Relaxed point defects in BSe3W (P-3m1)

Each is one defect in a periodic cell, named by the atoms that it adds and removes. Nearby atoms may have rearranged, and its site needn't be the most stable one. Unless it was free, the lattice is the bulk crystal's, which may come from another functional.

Se in place of one W atom (B18Se55W17, charge -2), loosely relaxed in r2SCAN+rVV10:
90
Lattice="9.8509 0 0 4.9254 8.5311 0 0 0 20.2039" pbc="T T T"
B 1.647 2.834 0.87
B 4.93 2.835 0.867
B 8.218 2.837 0.868
B 3.29 5.68 0.868
B 6.571 5.682 0.865
B 9.856 5.68 0.869
B 4.935 8.525 0.873
B 8.211 8.523 0.875
B 11.499 8.522 0.875
Se 3.291 1.891 1.788
Se 6.576 1.892 1.782
Se 9.859 1.891 1.789
Se 4.934 4.732 1.781
Se 8.215 4.736 1.782
Se 11.5 4.734 1.78
Se 6.573 7.574 1.791
Se 9.856 7.575 1.785
Se 13.145 7.576 1.786
Se 9.928 3.961 5.043
Se 1.677 0.905 5.119
Se 4.919 0.931 5.07
Se 8.147 0.86 5.082
Se 6.6 3.779 5.132
Se 4.953 6.599 5.123
Se 8.208 6.658 5.143
Se 11.498 6.69 5.05
Se 3.274 3.765 5.154
W 3.329 1.829 6.79
W 6.472 1.837 6.791
Se 9.282 2.29 6.803
W 4.934 4.708 6.792
W 8.263 4.78 6.795
W 11.534 4.888 6.79
W 13.114 7.472 6.791
W 6.561 7.563 6.794
W 9.876 7.606 6.791
Se 3.272 3.762 8.427
Se 8.208 6.659 8.445
Se 1.678 0.91 8.469
Se 4.918 0.936 8.511
Se 8.144 0.858 8.507
Se 6.595 3.779 8.453
Se 9.932 3.966 8.546
Se 4.951 6.598 8.457
Se 11.497 6.69 8.528
Se 3.296 1.896 11.687
Se 6.582 1.901 11.694
Se 9.868 1.899 11.687
Se 4.941 4.738 11.687
Se 8.217 4.745 11.693
Se 11.508 4.744 11.693
Se 6.576 7.586 11.683
Se 9.862 7.585 11.691
Se 13.152 7.586 11.692
W 1.662 0.951 13.358
W 4.943 0.955 13.362
W 8.23 0.957 13.362
W 3.304 3.796 13.366
W 6.582 3.796 13.367
W 9.868 3.801 13.362
W 4.945 6.637 13.364
W 8.222 6.644 13.363
W 11.511 6.642 13.363
Se 3.295 1.895 15.034
Se 6.581 1.894 15.035
Se 9.867 1.9 15.029
Se 4.937 4.74 15.036
Se 8.218 4.743 15.033
Se 11.505 4.741 15.031
Se 6.577 7.586 15.032
Se 9.862 7.587 15.031
Se 13.148 7.586 15.031
Se 1.637 0.93 18.478
Se 4.92 0.929 18.482
Se 8.204 0.93 18.482
Se 3.278 3.774 18.478
Se 6.563 3.773 18.473
Se 9.846 3.776 18.476
Se 4.919 6.62 18.477
Se 8.203 6.62 18.478
Se 11.488 6.619 18.48
B 1.638 2.827 19.396
B 4.922 2.828 19.393
B 8.206 2.829 19.395
B 3.281 5.671 19.394
B 6.562 5.671 19.392
B 9.846 5.672 19.395
B 4.924 8.516 19.399
B 8.203 8.516 19.4
B 11.489 8.515 19.4

Se in place of one W atom (B18Se55W17, charge -1, atomic moments summing to 0.8 μB), loosely relaxed in r2SCAN+rVV10:
90
Lattice="9.8509 0 0 4.9254 8.5311 0 0 0 20.2039" pbc="T T T"
B 1.647 2.835 0.865
B 4.931 2.836 0.86
B 8.217 2.837 0.861
B 3.291 5.68 0.862
B 6.573 5.682 0.859
B 9.857 5.681 0.862
B 4.934 8.525 0.867
B 8.213 8.524 0.868
B 11.499 8.524 0.866
Se 3.292 1.891 1.779
Se 6.575 1.892 1.774
Se 9.858 1.891 1.78
Se 4.934 4.733 1.774
Se 8.217 4.736 1.772
Se 11.501 4.735 1.773
Se 6.574 7.575 1.781
Se 9.857 7.576 1.777
Se 13.144 7.577 1.776
Se 9.916 3.954 5.046
Se 8.13 0.846 5.072
Se 1.682 0.907 5.147
Se 4.922 0.936 5.091
Se 3.286 3.77 5.148
Se 6.595 3.783 5.135
Se 4.957 6.62 5.141
Se 8.218 6.649 5.14
Se 11.489 6.667 5.072
W 3.322 1.846 6.798
W 6.494 1.846 6.796
Se 9.256 2.284 6.792
W 4.933 4.716 6.797
W 8.252 4.78 6.798
W 11.537 4.843 6.795
W 13.096 7.48 6.796
W 6.596 7.582 6.801
W 9.868 7.601 6.798
Se 3.282 3.77 8.445
Se 8.137 0.849 8.517
Se 1.685 0.909 8.46
Se 4.924 0.941 8.503
Se 6.592 3.783 8.459
Se 9.919 3.947 8.542
Se 4.951 6.618 8.455
Se 8.22 6.647 8.459
Se 11.488 6.666 8.517
Se 3.296 1.899 11.695
Se 6.58 1.901 11.699
Se 9.865 1.899 11.69
Se 4.939 4.74 11.696
Se 8.221 4.745 11.698
Se 11.507 4.744 11.701
Se 6.578 7.588 11.689
Se 9.862 7.585 11.699
Se 13.149 7.586 11.697
W 1.66 0.954 13.362
W 4.943 0.957 13.367
W 8.229 0.956 13.365
W 3.302 3.796 13.369
W 6.585 3.798 13.368
W 9.868 3.797 13.366
W 4.945 6.641 13.366
W 8.224 6.643 13.366
W 11.51 6.643 13.369
Se 3.294 1.896 15.037
Se 6.581 1.897 15.036
Se 9.866 1.898 15.033
Se 4.938 4.741 15.036
Se 8.22 4.742 15.036
Se 11.504 4.74 15.035
Se 6.579 7.588 15.032
Se 9.86 7.587 15.035
Se 13.148 7.585 15.034
Se 1.637 0.931 18.476
Se 4.92 0.93 18.476
Se 8.205 0.93 18.476
Se 3.278 3.775 18.473
Se 6.563 3.774 18.469
Se 9.846 3.776 18.472
Se 4.921 6.62 18.473
Se 8.204 6.62 18.474
Se 11.489 6.619 18.473
B 1.638 2.828 19.39
B 4.923 2.828 19.387
B 8.206 2.829 19.388
B 3.281 5.672 19.388
B 6.564 5.671 19.386
B 9.848 5.673 19.387
B 4.923 8.515 19.392
B 8.205 8.516 19.393
B 11.49 8.515 19.392

Se in place of one W atom (B18Se55W17, charge +1, atomic moments summing to 0.9 μB), loosely relaxed in r2SCAN+rVV10:
90
Lattice="9.8509 0 0 4.9254 8.5311 0 0 0 20.2039" pbc="T T T"
B 0.001 0.001 0.836
B 3.287 0 0.833
B 6.573 0 0.838
B 1.644 2.843 0.832
B 4.932 2.843 0.838
B 8.213 2.841 0.836
B 3.287 5.689 0.835
B 6.569 5.686 0.831
B 9.854 5.687 0.831
Se 3.287 1.897 1.74
Se 6.573 1.895 1.749
Se 9.857 1.897 1.743
Se 4.931 4.742 1.743
Se 8.213 4.741 1.737
Se 11.496 4.74 1.74
Se 6.572 7.583 1.737
Se 9.856 7.583 1.74
Se 13.14 7.584 1.748
Se 8.247 6.666 5.049
Se 1.73 0.814 5.066
Se 4.915 0.941 5.094
Se 3.269 3.791 5.115
Se 6.569 3.776 5.149
Se 9.776 3.953 5.061
Se 11.484 6.647 5.107
Se 8.151 0.924 5.168
Se 4.9 6.652 5.157
W 6.509 1.839 6.791
W 3.323 1.868 6.788
Se 10.451 2.253 6.77
W 4.911 4.729 6.796
W 11.477 4.788 6.789
W 8.155 4.874 6.789
W 6.645 7.473 6.79
W 9.84 7.588 6.797
W 13.058 7.565 6.817
Se 6.575 3.774 8.435
Se 4.912 6.643 8.446
Se 1.72 0.822 8.5
Se 4.916 0.946 8.491
Se 8.131 0.894 8.477
Se 3.263 3.786 8.465
Se 9.767 3.936 8.503
Se 11.47 6.629 8.49
Se 8.241 6.666 8.533
Se 3.277 1.89 11.743
Se 6.561 1.891 11.741
Se 9.842 1.89 11.739
Se 4.919 4.735 11.744
Se 8.201 4.734 11.746
Se 11.485 4.733 11.743
Se 6.558 7.577 11.746
Se 9.845 7.579 11.746
Se 13.127 7.579 11.738
W 1.639 0.947 13.408
W 4.925 0.948 13.408
W 8.207 0.947 13.405
W 3.281 3.79 13.407
W 6.567 3.79 13.41
W 9.849 3.79 13.409
W 4.923 6.636 13.409
W 8.208 6.634 13.41
W 11.494 6.635 13.408
Se 3.275 1.89 15.075
Se 6.56 1.889 15.075
Se 9.841 1.89 15.077
Se 4.918 4.734 15.075
Se 8.204 4.735 15.08
Se 11.486 4.734 15.078
Se 6.56 7.578 15.079
Se 9.845 7.577 15.077
Se 13.128 7.58 15.078
Se 1.633 0.937 18.45
Se 3.277 3.781 18.449
Se 6.558 3.78 18.449
Se 9.841 3.78 18.449
Se 4.915 6.626 18.45
Se 8.2 6.625 18.445
Se 11.483 6.625 18.448
Se 4.918 0.939 18.452
Se 8.199 0.936 18.453
B 1.636 2.835 19.355
B 4.919 2.834 19.359
B 8.2 2.834 19.358
B 6.559 5.679 19.353
B 9.842 5.678 19.354
B 13.126 5.678 19.357
B 8.202 8.521 19.355
B 11.485 8.521 19.36
B 14.769 8.521 19.358

Se in place of one B atom (B17Se55W18, charge -1), loosely relaxed in r2SCAN+rVV10:
90
Lattice="9.8509 0 0 4.9254 8.5311 0 0 0 20.2039" pbc="T T T"
Se 0.046 0.015 0.42
B 6.604 0.01 0.734
B 3.309 5.711 0.734
B 9.856 5.689 0.817
B 4.922 2.843 0.87
B 8.295 2.807 0.869
B 11.438 2.849 0.937
B 6.576 5.785 0.871
B 8.195 8.48 0.941
Se 8.179 4.723 1.649
Se 13.103 7.566 1.635
Se 6.604 1.872 1.712
Se 4.921 4.786 1.715
Se 11.551 4.797 1.684
Se 9.936 7.604 1.688
Se 3.283 1.895 1.785
Se 9.869 2.341 2.162
Se 6.966 7.382 2.165
Se 1.66 0.961 5.195
Se 4.944 0.954 5.193
Se 8.228 0.963 5.191
Se 3.298 3.808 5.192
Se 6.595 3.808 5.195
Se 9.869 3.826 5.22
Se 4.948 6.648 5.193
Se 8.246 6.635 5.221
Se 11.512 6.647 5.198
W 3.295 1.904 6.859
W 6.579 1.902 6.86
W 9.862 1.912 6.861
W 4.938 4.748 6.86
W 8.224 4.747 6.89
W 11.507 4.75 6.875
W 6.589 7.588 6.862
W 9.868 7.592 6.875
W 13.152 7.594 6.862
Se 1.658 0.96 8.523
Se 4.941 0.965 8.526
Se 8.229 0.964 8.524
Se 3.306 3.8 8.527
Se 6.578 3.798 8.531
Se 9.875 3.802 8.542
Se 4.948 6.648 8.523
Se 8.229 6.652 8.541
Se 11.516 6.651 8.53
Se 3.271 1.889 11.712
Se 6.559 1.891 11.712
Se 9.841 1.891 11.723
Se 4.917 4.735 11.711
Se 8.209 4.74 11.719
Se 11.484 4.738 11.72
Se 6.558 7.578 11.722
Se 9.846 7.577 11.72
Se 13.128 7.58 11.727
W 1.64 0.948 13.385
W 4.92 0.949 13.378
W 8.201 0.951 13.387
W 3.284 3.789 13.378
W 6.568 3.792 13.374
W 9.851 3.791 13.387
W 4.924 6.629 13.387
W 8.207 6.637 13.387
W 11.486 6.632 13.389
Se 6.548 1.899 15.042
Se 4.919 4.721 15.044
Se 3.276 1.892 15.054
Se 9.843 1.891 15.054
Se 8.202 4.735 15.053
Se 11.489 4.731 15.055
Se 6.56 7.578 15.054
Se 9.843 7.583 15.054
Se 13.127 7.578 15.051
Se 8.035 1.011 18.142
Se 4.893 6.451 18.136
Se 1.625 0.936 18.352
Se 11.453 6.609 18.381
Se 4.83 0.927 18.483
Se 3.221 3.715 18.481
Se 6.552 3.782 18.528
Se 9.83 3.76 18.454
Se 8.174 6.629 18.456
B 14.6 8.429 18.732
B 9.829 5.672 19.344
B 13.119 5.665 19.254
B 11.466 8.526 19.254
B 4.895 2.825 19.399
B 8.232 2.777 19.378
B 11.41 2.795 19.436
B 6.522 5.741 19.379
B 8.13 8.479 19.439

Se in place of one B atom (B17Se55W18, charge -3), relaxed in r2SCAN+rVV10:
90
Lattice="9.8509 0 0 4.9254 8.5311 0 0 0 20.2039" pbc="T T T"
Se 14.729 8.476 0.381
B 8.273 2.809 0.832
B 11.439 2.818 0.848
B 9.853 5.694 0.828
B 4.938 2.861 0.896
B 6.565 5.781 0.871
B 13.141 5.779 0.887
B 8.148 8.494 0.88
B 11.577 8.498 0.88
Se 8.187 4.719 1.646
Se 3.269 1.895 1.75
Se 11.519 4.718 1.675
Se 9.855 7.628 1.678
Se 6.613 1.888 1.752
Se 4.933 4.79 1.766
Se 9.871 2.185 2.004
Se 6.887 7.426 2.103
Se 12.837 7.414 2.112
Se 1.636 0.899 5.176
Se 4.923 0.899 5.173
Se 8.201 0.903 5.168
Se 3.276 3.75 5.172
Se 6.569 3.751 5.17
Se 9.846 3.754 5.172
Se 4.918 6.587 5.171
Se 8.217 6.585 5.178
Se 11.473 6.585 5.176
W 3.275 1.844 6.841
W 6.557 1.845 6.843
W 9.834 1.864 6.842
W 4.915 4.694 6.841
W 6.566 7.516 6.842
W 13.114 7.528 6.839
W 8.213 4.697 6.856
W 11.475 4.693 6.856
W 9.839 7.534 6.858
Se 1.633 0.896 8.503
Se 4.92 0.908 8.514
Se 8.201 0.898 8.509
Se 3.285 3.745 8.509
Se 6.559 3.747 8.511
Se 9.844 3.745 8.528
Se 4.913 6.589 8.506
Se 8.203 6.589 8.53
Se 11.49 6.593 8.528
Se 3.29 1.87 11.688
Se 6.569 1.878 11.693
Se 9.858 1.876 11.711
Se 4.931 4.713 11.688
Se 8.217 4.72 11.706
Se 11.496 4.723 11.712
Se 6.568 7.558 11.713
Se 9.855 7.559 11.701
Se 13.145 7.567 11.708
W 1.665 0.94 13.376
W 4.928 0.931 13.365
W 8.207 0.943 13.374
W 3.301 3.759 13.365
W 6.571 3.775 13.366
W 9.859 3.772 13.378
W 4.933 6.594 13.372
W 8.221 6.615 13.377
W 11.501 6.629 13.374
Se 6.559 1.88 15.041
Se 9.853 1.877 15.043
Se 4.927 4.708 15.043
Se 8.21 4.717 15.049
Se 11.502 4.718 15.038
Se 6.565 7.555 15.041
Se 9.853 7.567 15.048
Se 13.143 7.565 15.039
Se 3.297 1.876 15.05
Se 8.087 1.026 18.149
Se 1.753 1.023 18.181
Se 4.924 6.521 18.171
Se 9.85 3.796 18.43
Se 8.198 6.649 18.446
Se 4.921 0.944 18.546
Se 3.279 3.81 18.532
Se 6.564 3.809 18.516
Se 11.5 6.648 18.453
B 9.84 0.02 18.704
B 8.24 2.798 19.34
B 3.215 0 19.382
B 11.463 2.807 19.354
B 4.926 2.855 19.427
B 9.849 5.695 19.356
B 6.537 5.764 19.373
B 13.157 5.763 19.388
B 11.563 8.53 19.381
